Relaxed surfaces of CsAsB2O6 (Pna21)

Miller indices refer to the conventional cell with roughly a = 9.8 Å, b = 13.8 Å, c = 4.5 Å. A slab's termination, or an adsorbate's site, needn't be the most stable one. Unless it was free, the lattice is the bulk crystal's, which may come from another functional.

A (010) slab (4 As, 8 B, 4 Cs and 24 O atoms), relaxed in r2SCAN:
40
Lattice="4.5323 0 0 0 9.8461 0 0 0 29.6388" pbc="T T F"
O 4.288 9.386 8.188
Cs 2.29 2.028 8.679
As 0.12 9.263 9.767
O 1.777 8.913 10.008
O 4.431 1.049 10.328
O 3.865 8.207 10.845
O 1.494 4.53 10.976
O 3.76 5.339 11.063
B 2.393 5.58 11.104
B 2.42 8.187 11.118
B 0.134 4.302 11.179
O 1.939 6.838 11.282
O 4.222 3.062 11.458
B 0.184 1.717 11.618
O 1.635 1.704 11.877
O 2.151 8.853 12.434
O 4.078 1.01 12.744
As 2.418 0.625 12.944
Cs 4.487 7.244 13.871
O 2.086 0.705 14.54
O 2.086 5.628 15.099
Cs 4.487 2.321 15.768
As 2.418 5.548 16.695
O 4.078 5.933 16.895
O 2.151 3.93 17.205
O 1.635 6.627 17.762
B 0.184 6.64 18.021
O 4.222 7.985 18.181
O 1.939 1.915 18.357
B 2.393 0.657 18.535
B 2.42 3.264 18.521
B 0.134 9.225 18.459
O 3.76 0.416 18.576
O 1.494 9.453 18.663
O 3.865 3.284 18.794
O 4.431 5.972 19.31
O 1.777 3.99 19.63
As 0.12 4.34 19.872
Cs 2.29 6.951 20.96
O 4.288 4.463 21.451
